Relaxed surfaces of CsNb2O4 (Pmm2)

Miller indices refer to the conventional cell with roughly a = 7.7 Å, b = 5.9 Å, c = 5.1 Å. A slab's termination, or an adsorbate's site, needn't be the most stable one. Unless it was free, the lattice is the bulk crystal's, which may come from another functional.

A (100) slab (8 Cs, 16 Nb and 32 O atoms, net moment 2.3 μB), relaxed in r2SCAN:
56
Lattice="5.9306 0 0 0 10.2525 0 0 0 31.2492" pbc="T T F"
Cs 2.965 0.09 8.51
Cs 0 5.183 8.503
O 1.469 0.904 10.69
O 4.461 0.904 10.69
O 0 3.504 10.687
O 2.965 3.473 10.685
O 1.451 6.036 10.687
O 4.48 6.036 10.687
O 0 8.628 10.703
O 2.965 8.609 10.676
Nb 0 1.8 11.904
Nb 2.965 1.759 11.908
Nb 1.518 4.321 11.911
Nb 4.413 4.321 11.911
Nb 0 6.93 11.92
Nb 2.965 6.881 11.884
Nb 1.502 9.447 11.917
Nb 4.428 9.447 11.917
O 1.467 0.914 13.138
O 4.464 0.914 13.138
O 0 3.487 13.124
O 2.965 3.478 13.133
O 1.473 6.044 13.132
O 4.457 6.044 13.132
O 0 8.618 13.139
O 2.965 8.595 13.122
Cs 2.965 2.065 15.631
Cs 0 4.942 15.616
Cs 2.965 7.191 15.618
Cs 0 10.068 15.633
O 1.473 0.918 18.118
O 4.457 0.918 18.118
O 0 3.492 18.11
O 2.965 3.468 18.127
O 1.467 6.04 18.111
O 4.464 6.04 18.111
O 0 8.613 18.125
O 2.965 8.605 18.116
Nb 0 1.804 19.33
Nb 1.502 4.321 19.332
Nb 4.428 4.321 19.332
Nb 0 6.926 19.345
Nb 2.965 6.885 19.341
Nb 1.518 9.447 19.338
Nb 4.413 9.447 19.338
Nb 2.965 1.755 19.365
O 0 3.502 20.546
O 1.451 0.91 20.563
O 4.48 0.91 20.563
O 2.965 3.483 20.574
O 1.469 6.031 20.559
O 4.461 6.031 20.559
O 0 8.63 20.562
O 2.965 8.599 20.564
Cs 0 0.057 22.746
Cs 2.965 5.216 22.739

A (100) slab with CO added as an adsorbate (1 C, 16 Cs, 32 Nb and 65 O atoms, net moment 4.4 μB), relaxed in r2SCAN with the first 60 atoms held:
114
Lattice="5.9306 10.2525 0 -5.9306 10.2525 0 0 0 31.2492" pbc="T T F"
Cs 0 5.183 7.253
Cs -2.965 10.343 7.26
Cs 2.965 10.343 7.26
Cs 0 15.435 7.253
O 0 3.504 9.437
O -1.451 6.036 9.437
O 1.451 6.036 9.437
O -2.965 8.609 9.426
O 2.965 8.609 9.426
O -4.461 11.157 9.44
O -1.469 11.157 9.44
O 1.469 11.157 9.44
O 4.461 11.157 9.44
O -2.965 13.725 9.435
O 2.965 13.725 9.435
O 0 13.756 9.437
O -1.451 16.289 9.437
O 1.451 16.289 9.437
O 0 8.628 9.453
O 0 18.881 9.453
Nb -2.965 6.881 10.634
Nb 2.965 6.881 10.634
Nb 0 1.8 10.654
Nb -1.518 4.321 10.661
Nb 1.518 4.321 10.661
Nb 0 6.93 10.67
Nb -4.428 9.447 10.667
Nb -1.502 9.447 10.667
Nb 1.502 9.447 10.667
Nb 4.428 9.447 10.667
Nb -2.965 12.012 10.658
Nb 2.965 12.012 10.658
Nb 0 12.052 10.654
Nb -1.518 14.573 10.661
Nb 1.518 14.573 10.661
Nb 0 17.183 10.67
O 0 3.487 11.874
O -1.473 6.044 11.882
O 1.473 6.044 11.882
O -2.965 8.595 11.872
O 0 8.618 11.889
O 2.965 8.595 11.872
O -4.464 11.166 11.888
O -1.467 11.166 11.888
O 1.467 11.166 11.888
O 4.464 11.166 11.888
O -2.965 13.731 11.883
O 0 13.739 11.874
O 2.965 13.731 11.883
O -1.473 16.296 11.882
O 1.473 16.296 11.882
O 0 18.87 11.889
Cs 0 4.942 14.366
Cs -2.965 7.191 14.368
Cs 2.965 7.191 14.368
Cs 0 10.068 14.383
Cs -2.965 12.317 14.381
Cs 2.965 12.317 14.381
Cs 0 15.194 14.366
Cs 0 20.32 14.383
O 0.023 3.486 16.861
O -1.46 6.036 16.864
O 1.469 6.05 16.862
O -2.985 8.608 16.875
O 0.011 8.604 16.876
O 2.947 8.606 16.866
O -4.462 11.189 16.876
O -1.473 11.163 16.871
O 1.472 11.177 16.859
O 4.459 11.169 16.859
O -2.989 13.716 16.884
O 0.005 13.741 16.859
O 2.947 13.725 16.871
O -1.464 16.289 16.862
O 1.465 16.312 16.864
O 0.017 18.864 16.88
Nb -0.032 1.798 18.08
Nb -1.523 4.303 18.084
Nb 1.493 4.36 18.083
Nb -2.944 6.868 18.099
Nb -0.026 6.933 18.102
Nb 2.991 6.874 18.093
Nb -1.519 9.427 18.097
Nb 4.41 9.429 18.088
Nb -4.403 9.479 18.098
Nb 1.522 9.48 18.085
Nb -2.921 11.996 18.125
Nb 2.98 11.996 18.108
Nb -0.02 12.07 18.082
Nb -1.504 14.556 18.086
Nb 1.51 14.609 18.082
Nb -0.027 17.185 18.102
O 0.024 3.495 19.291
O -1.461 6.021 19.313
O 1.472 6.041 19.312
O -2.988 8.602 19.317
O 0.018 8.625 19.314
O 2.943 8.605 19.308
O -4.494 11.185 19.313
O -1.445 11.157 19.319
O 1.455 11.172 19.306
O 4.475 11.164 19.309
O -2.991 13.734 19.323
O 0.011 13.75 19.296
O 2.946 13.732 19.315
O -1.468 16.278 19.314
O 1.466 16.298 19.312
O 0.011 18.883 19.315
Cs 2.951 5.203 21.522
Cs 0.08 10.325 21.545
Cs 5.88 10.329 21.548
Cs 2.942 15.411 21.555
O 3.002 11.216 23.624
C 2.953 12.363 23.557

A (100) slab (16 Cs, 32 Nb and 64 O atoms, net moment 4.9 μB), relaxed in r2SCAN with the first 60 atoms held:
112
Lattice="5.9306 10.2525 0 -5.9306 10.2525 0 0 0 31.2492" pbc="T T F"
Cs 0 5.183 7.253
Cs -2.965 10.343 7.26
Cs 2.965 10.343 7.26
Cs 0 15.435 7.253
O 0 3.504 9.437
O -1.451 6.036 9.437
O 1.451 6.036 9.437
O -2.965 8.609 9.426
O 2.965 8.609 9.426
O -4.461 11.157 9.44
O -1.469 11.157 9.44
O 1.469 11.157 9.44
O 4.461 11.157 9.44
O -2.965 13.725 9.435
O 2.965 13.725 9.435
O 0 13.756 9.437
O -1.451 16.289 9.437
O 1.451 16.289 9.437
O 0 8.628 9.453
O 0 18.881 9.453
Nb -2.965 6.881 10.634
Nb 2.965 6.881 10.634
Nb 0 1.8 10.654
Nb -1.518 4.321 10.661
Nb 1.518 4.321 10.661
Nb 0 6.93 10.67
Nb -4.428 9.447 10.667
Nb -1.502 9.447 10.667
Nb 1.502 9.447 10.667
Nb 4.428 9.447 10.667
Nb -2.965 12.012 10.658
Nb 2.965 12.012 10.658
Nb 0 12.052 10.654
Nb -1.518 14.573 10.661
Nb 1.518 14.573 10.661
Nb 0 17.183 10.67
O 0 3.487 11.874
O -1.473 6.044 11.882
O 1.473 6.044 11.882
O -2.965 8.595 11.872
O 0 8.618 11.889
O 2.965 8.595 11.872
O -4.464 11.166 11.888
O -1.467 11.166 11.888
O 1.467 11.166 11.888
O 4.464 11.166 11.888
O -2.965 13.731 11.883
O 0 13.739 11.874
O 2.965 13.731 11.883
O -1.473 16.296 11.882
O 1.473 16.296 11.882
O 0 18.87 11.889
Cs 0 4.942 14.366
Cs -2.965 7.191 14.368
Cs 2.965 7.191 14.368
Cs 0 10.068 14.383
Cs -2.965 12.317 14.381
Cs 2.965 12.317 14.381
Cs 0 15.194 14.366
Cs 0 20.32 14.383
O 0.024 3.487 16.863
O -1.459 6.035 16.865
O 1.469 6.047 16.864
O -2.982 8.607 16.873
O 0.011 8.605 16.878
O 2.95 8.605 16.87
O -4.462 11.19 16.878
O -1.473 11.164 16.873
O 1.472 11.175 16.862
O 4.46 11.169 16.862
O -2.989 13.716 16.887
O 0.003 13.742 16.861
O 2.95 13.724 16.873
O -1.465 16.288 16.865
O 1.464 16.311 16.864
O 0.014 18.865 16.881
Nb -0.032 1.799 18.081
Nb -1.522 4.305 18.083
Nb 1.494 4.359 18.086
Nb -2.948 6.871 18.097
Nb -0.021 6.935 18.102
Nb 2.989 6.875 18.097
Nb -1.521 9.428 18.097
Nb 4.411 9.43 18.091
Nb -4.402 9.475 18.096
Nb 1.522 9.476 18.087
Nb -2.921 11.996 18.126
Nb 2.976 11.998 18.11
Nb -0.015 12.073 18.083
Nb -1.504 14.557 18.089
Nb 1.508 14.605 18.081
Nb -0.024 17.185 18.102
O 0.022 3.495 19.296
O -1.463 6.021 19.317
O 1.47 6.039 19.317
O -2.984 8.6 19.32
O 0.015 8.625 19.318
O 2.946 8.605 19.315
O -4.493 11.184 19.316
O -1.446 11.157 19.323
O 1.454 11.17 19.314
O 4.475 11.164 19.315
O -2.99 13.732 19.328
O 2.949 13.734 19.322
O 0.01 13.751 19.302
O -1.467 16.278 19.319
O 1.467 16.297 19.316
O 0.011 18.884 19.319
Cs -0.022 0.066 21.51
Cs -2.987 5.189 21.503
Cs 2.953 5.205 21.503
Cs 0.052 10.313 21.508
